Relaxed surfaces of CoAs3 (Im-3)

Miller indices refer to the conventional cell with roughly a = 8.2 Å. A slab's termination, or an adsorbate's site, needn't be the most stable one. Unless it was free, the lattice is the bulk crystal's, which may come from another functional.

A (100) slab (36 As and 12 Co atoms), relaxed in r2SCAN with the first 16 atoms held:
48
Lattice="8.2001 0 0 0 8.2001 0 0 0 25.0844" pbc="T T F"
As 4.1 1.298 11.11
As 4.1 6.902 11.11
As 1.236 0 11.172
As 6.964 0 11.172
Co 2.05 2.05 11.924
Co 6.15 2.05 11.924
Co 2.05 6.15 11.924
Co 6.15 6.15 11.924
As 0 2.802 12.739
As 2.864 4.1 12.677
As 5.336 4.1 12.677
As 0 5.398 12.739
As 2.802 1.236 13.974
As 5.398 1.236 13.974
As 2.802 6.964 13.974
As 5.398 6.964 13.974
As 0 2.836 7.11
As 0 5.364 7.11
As 2.933 4.1 7.475
As 5.267 4.1 7.475
Co 1.993 2.102 7.946
Co 6.207 2.102 7.946
Co 1.993 6.098 7.946
Co 6.207 6.098 7.946
As 1.23 0 8.587
As 6.97 0 8.587
As 4.1 1.261 8.562
As 4.1 6.939 8.562
As 1.269 2.862 9.92
As 6.931 2.862 9.92
As 1.269 5.338 9.92
As 6.931 5.338 9.92
As 0 2.84 15.29
As 2.87 4.1 15.281
As 5.33 4.1 15.281
As 0 5.36 15.29
Co 2.062 2.051 16.028
Co 6.138 2.051 16.028
Co 2.062 6.15 16.028
Co 6.138 6.15 16.028
As 1.135 0 16.399
As 7.065 0 16.399
As 4.1 1.189 16.748
As 4.1 7.011 16.748
As 1.263 2.881 18.081
As 6.937 2.881 18.081
As 1.263 5.32 18.081
As 6.937 5.32 18.081

A (100) slab (36 As and 12 Co atoms), relaxed in r2SCAN:
48
Lattice="8.2001 0 0 0 8.2001 0 0 0 26.3201" pbc="T T F"
As 5.381 1.127 7.047
As 5.381 7.073 7.047
As 0 2.871 8.351
As 0 5.33 8.351
As 2.912 4.1 8.578
As 5.237 4.1 8.803
Co 6.162 2.073 9.087
Co 6.162 6.127 9.087
Co 1.989 2.104 9.155
Co 1.989 6.096 9.155
As 1.213 0 9.798
As 6.951 0 9.825
As 4.083 1.259 9.75
As 4.083 6.941 9.75
As 6.935 2.862 11.145
As 6.935 5.338 11.145
As 1.278 2.865 11.152
As 1.278 5.335 11.152
As 4.103 1.29 12.28
As 4.103 6.91 12.28
As 1.232 0 12.391
As 6.961 0 12.406
Co 2.05 2.05 13.16
Co 6.15 2.05 13.16
Co 2.05 6.15 13.16
Co 6.15 6.15 13.16
As 2.868 4.1 13.929
As 5.339 4.1 13.914
As 8.197 2.81 14.04
As 8.197 5.39 14.04
As 2.822 1.235 15.168
As 5.365 1.238 15.175
As 2.822 6.965 15.168
As 5.365 6.962 15.175
As 2.887 4.1 16.522
As 5.349 4.1 16.495
As 0.017 2.841 16.57
As 0.017 5.359 16.57
Co 2.111 1.996 17.166
Co 6.139 2.027 17.233
Co 2.111 6.204 17.166
Co 6.139 6.174 17.233
As 7.063 0 17.518
As 1.188 0 17.742
As 4.1 1.23 17.969
As 4.1 6.971 17.969
As 6.919 2.973 19.273
As 6.919 5.227 19.273

A (110) slab (24 As and 8 Co atoms), relaxed in r2SCAN with the first 13 atoms held:
32
Lattice="7.1015 0 0 -2.3672 6.6953 0 0 0 24.7429" pbc="T T F"
Co 3.551 0 10.827
Co -1.184 3.348 10.827
As 1.463 0.555 11.701
As 4.699 5.131 11.701
As 4.699 1.699 11.935
As 0.036 3.483 12.808
As 1.463 5.501 12.808
Co 1.184 1.674 13.726
As 3.272 2.708 13.682
Co 3.551 5.022 13.726
As 6.197 0.64 13.77
As -1.463 4.542 14.644
As -0.036 6.56 14.644
As 4.819 0.099 7.056
As 6.247 2.119 7.056
As -1.491 6.076 7.993
Co 1.177 1.631 8.087
Co 3.589 5.042 8.087
As 1.731 3.797 8.199
As 3.329 1.158 8.799
As 4.753 3.171 8.799
As 0.101 4.95 9.679
As -0.001 1.557 9.978
As 3.266 6.177 9.978
As 4.774 1.646 15.584
As 0.989 2.754 15.827
As 2.467 4.844 15.827
Co -1.172 3.434 16.548
Co 1.106 6.655 16.548
As -0.032 5.044 17.459
As 2.42 1.775 17.607
As 3.867 3.822 17.607

A (301) slab (48 As and 16 Co atoms), relaxed in r2SCAN with the first 19 atoms held:
64
Lattice="8.2001 0 0 4.1 12.9655 0 0 0 25.3178" pbc="T T F"
As 4.1 8.105 10.672
Co 2.05 0 11.434
Co 6.15 0 11.434
As 4.1 4.861 12.196
As 6.902 9.2 12.34
As 9.498 9.2 12.34
As 8.2 0.456 12.445
Co 2.05 3.89 12.731
Co 6.15 3.89 12.731
As 6.964 6.072 12.665
As 9.436 6.072 12.665
As 2.864 1.707 12.796
As 5.336 1.707 12.796
As 4.1 7.323 13.017
As 6.902 11.545 13.122
As 9.498 11.545 13.122
As 8.2 2.918 13.265
Co 6.15 7.779 14.027
Co 10.25 7.779 14.027
As 8.2 2.33 7.12
Co 1.997 1.35 7.674
Co 6.203 1.35 7.674
As 5.323 12.116 7.709
As 11.078 12.116 7.709
As 2.924 3.427 7.784
As 5.276 3.427 7.784
As 8.2 4.692 7.929
As 4.1 0.696 8.126
Co 1.997 5.12 8.949
Co 6.203 5.12 8.949
As 8.2 10.002 9.581
As 1.257 1.373 9.776
As 6.943 1.373 9.776
As 4.1 5.729 9.807
As 5.337 11.233 10.091
As 11.063 11.233 10.091
As 6.967 6.902 10.224
As 9.433 6.902 10.224
Co 6.201 9.099 10.226
Co 10.2 9.099 10.226
As 8.2 12.519 10.341
As 1.276 3.741 10.568
As 6.924 3.741 10.568
As 2.832 4.125 14.938
As 5.368 4.125 14.938
As 4.1 12.703 14.89
As 8.2 8.324 15.001
As 5.237 9.609 15.035
As 11.163 9.609 15.035
As 2.88 0.852 15.219
As 5.32 0.852 15.219
Co 6.154 11.668 15.334
Co 10.246 11.668 15.334
As 8.2 2.194 15.702
As 8.2 10.577 15.72
As 2.833 6.457 15.83
As 5.367 6.457 15.83
Co 2.156 2.504 16.541
Co 6.044 2.504 16.541
As 4.1 2.971 17.369
As 5.378 11.791 17.571
As 11.022 11.791 17.571
As 1.247 1.185 18.204
As 6.953 1.185 18.204

A (310) slab (48 As and 16 Co atoms), relaxed in r2SCAN with the first 26 atoms held:
64
Lattice="8.2001 0 0 -4.1 12.9655 0 0 0 25.774" pbc="T T F"
As 4.1 10.086 10.854
As 0 5.721 10.985
Co -2.05 9.076 11.31
Co 2.05 9.076 11.31
As 4.1 12.431 11.635
As 0 8.065 11.766
As 2.864 5.252 12.196
As 5.336 5.252 12.196
As 1.298 2.202 12.482
As 6.902 2.202 12.482
Co 2.05 0 12.607
Co 6.15 0 12.607
As -1.298 10.763 12.731
As 1.298 10.763 12.731
As 2.864 7.714 13.017
As 5.336 7.714 13.017
As 0 4.9 13.447
As 4.1 0.535 13.578
Co 2.05 3.89 13.903
Co 6.15 3.89 13.903
As 0 7.245 14.228
As 4.1 2.879 14.359
As 1.236 0.065 14.789
As 6.964 0.065 14.789
As -1.298 9.982 15.075
As 1.298 9.982 15.075
As 1.251 2.517 7.059
As 6.949 2.517 7.059
As -1.218 4.9 7.797
As 1.218 4.9 7.797
As 4.1 2.154 8.666
Co 1.991 1.307 8.853
Co 6.21 1.307 8.853
As 0 0.268 9.215
As 4.1 4.373 9.301
As -1.235 10.456 9.557
As 1.235 10.456 9.557
Co 2.059 5.177 10.003
Co 6.142 5.177 10.003
As 2.908 7.339 9.97
As 5.292 7.339 9.97
As 1.259 3.006 10.104
As 6.941 3.006 10.104
As -1.236 12.817 10.429
As 1.236 12.817 10.429
Co -2.079 7.773 15.108
Co 2.079 7.773 15.108
As 2.816 5.571 15.368
As 5.384 5.571 15.368
As 1.232 2.508 15.558
As 6.968 2.508 15.558
As 4.1 8.468 15.875
As 0 12.694 16.033
Co -2.093 11.737 16.416
Co 2.093 11.737 16.416
As 4.1 10.692 16.578
As 4.1 2.084 16.844
Co 1.964 2.579 17.674
Co 6.236 2.579 17.674
As 2.867 4.744 17.715
As 5.333 4.744 17.715
As 1.253 0.336 17.914
As 6.947 0.336 17.914
As 0 2.974 18.483

A (100) slab (72 As and 24 Co atoms), relaxed in r2SCAN:
96
Lattice="8.2001 0 0 0 16.4002 0 0 0 26.3201" pbc="T T F"
As 1.252 10.928 6.931
As 6.948 10.928 6.931
As 1.188 13.436 7.115
As 7.012 13.436 7.115
As 2.86 0.04 8.335
As 5.34 0.04 8.335
As 2.873 8.189 8.338
As 5.327 8.189 8.338
As 4.1 5.269 8.69
As 4.1 11.182 8.711
As 4.1 13.456 8.668
As 4.1 2.939 8.752
Co 2.05 10.247 9.063
Co 6.15 10.247 9.063
Co 2.053 14.388 9.068
Co 6.147 14.388 9.068
Co 2.106 1.992 9.19
Co 6.094 1.992 9.19
Co 2.103 6.21 9.156
Co 6.097 6.21 9.156
As 1.262 4.105 9.725
As 6.938 4.105 9.725
As 0 1.24 9.819
As 0 6.978 9.784
As 0 9.439 9.793
As 1.262 12.299 9.809
As 6.938 12.299 9.809
As 0 15.187 9.831
As 2.865 6.942 11.142
As 5.335 6.942 11.142
As 2.862 9.491 11.125
As 5.339 9.491 11.125
As 2.856 15.101 11.142
As 5.344 15.101 11.142
As 2.865 1.243 11.169
As 5.335 1.243 11.169
As 1.302 4.101 12.244
As 6.898 4.101 12.244
As 1.29 12.302 12.333
As 6.911 12.302 12.333
As 0 1.241 12.406
As 0 6.964 12.38
As 0 9.435 12.393
As 0 15.172 12.417
Co 2.049 6.152 13.144
Co 6.151 6.152 13.144
Co 2.05 2.05 13.16
Co 6.15 2.05 13.16
Co 2.05 10.25 13.16
Co 6.15 10.25 13.16
Co 2.051 14.349 13.176
Co 6.149 14.349 13.176
As 4.1 2.859 13.914
As 4.1 5.328 13.903
As 4.1 11.065 13.927
As 4.1 13.537 13.94
As 2.81 8.198 13.988
As 5.39 8.198 13.988
As 2.798 -0.001 14.076
As 5.402 -0.001 14.076
As 1.235 2.857 15.151
As 6.965 2.857 15.151
As 1.244 5.399 15.178
As 6.956 5.399 15.178
As 1.238 11.009 15.195
As 6.962 11.009 15.195
As 1.235 13.558 15.178
As 6.965 13.558 15.178
As 4.1 2.86 16.501
As 4.1 5.313 16.489
As 2.838 8.201 16.512
As 5.362 8.201 16.512
As 4.1 11.062 16.527
As 4.1 13.523 16.536
As 2.838 16.395 16.595
As 5.362 16.395 16.595
Co 1.994 2.108 17.13
Co 6.206 2.108 17.13
Co 1.997 14.291 17.164
Co 6.203 14.291 17.164
Co 2.047 6.113 17.253
Co 6.153 6.113 17.253
Co 2.05 10.253 17.257
Co 6.15 10.253 17.257
As 0 1.161 17.569
As 0 9.319 17.609
As 0 15.232 17.63
As 0 7.044 17.652
As 1.24 4.06 17.985
As 6.96 4.06 17.985
As 1.227 12.312 17.982
As 6.973 12.312 17.982
As 2.912 7.064 19.205
As 5.288 7.064 19.205
As 2.848 9.572 19.389
As 5.352 9.572 19.389
